Relaxed structures: R-3m Y2C(0001) on Fm-3m Pb(111)

1 cell of Y2C(0001) on 1 of Pb(111), with [2-1-10] along [10-1]; the film is strained by −2.8% and −2.8% in the plane and +1.6% along its normal. The learned potential PET-MAD placed the film on the substrate, for up to three pairs of terminations. DFT then relaxed up to 6 Å on each side of the interface, with the rest of the substrate held and the rest of the film rigid, and the same atoms of each slab alone.

The interface (2 C, 5 Pb and 4 Y atoms), relaxed in r2SCAN+rVV10:
11
Lattice="3.5091 0 0 -1.7545 3.0389 0 0 0 38.4" pbc="T T F"
Pb 0.012 2.028 7.563
Pb 0.001 0.002 10.319
Pb 1.754 1.013 13.243
Pb 0.098 2.116 16.14
Pb 0.803 2.808 19.142
Y -0.999 1.746 21.861
C 0.752 0.73 23.231
Y 0.754 2.755 24.578
Y 0.808 0.641 28.05
C 0.804 2.664 29.444
Y -0.947 1.653 30.785

The strained slab of R-3m Y2C(0001) alone (2 C and 4 Y atoms), relaxed in r2SCAN+rVV10:
6
Lattice="3.5091 0 0 -1.7545 3.0389 0 0 0 22.4" pbc="T T F"
Y 2.468 1.744 6.867
C 0.718 0.727 8.148
Y 0.716 2.755 9.583
Y 0.69 0.685 12.953
C 0.686 2.708 14.347
Y 2.444 1.696 15.688
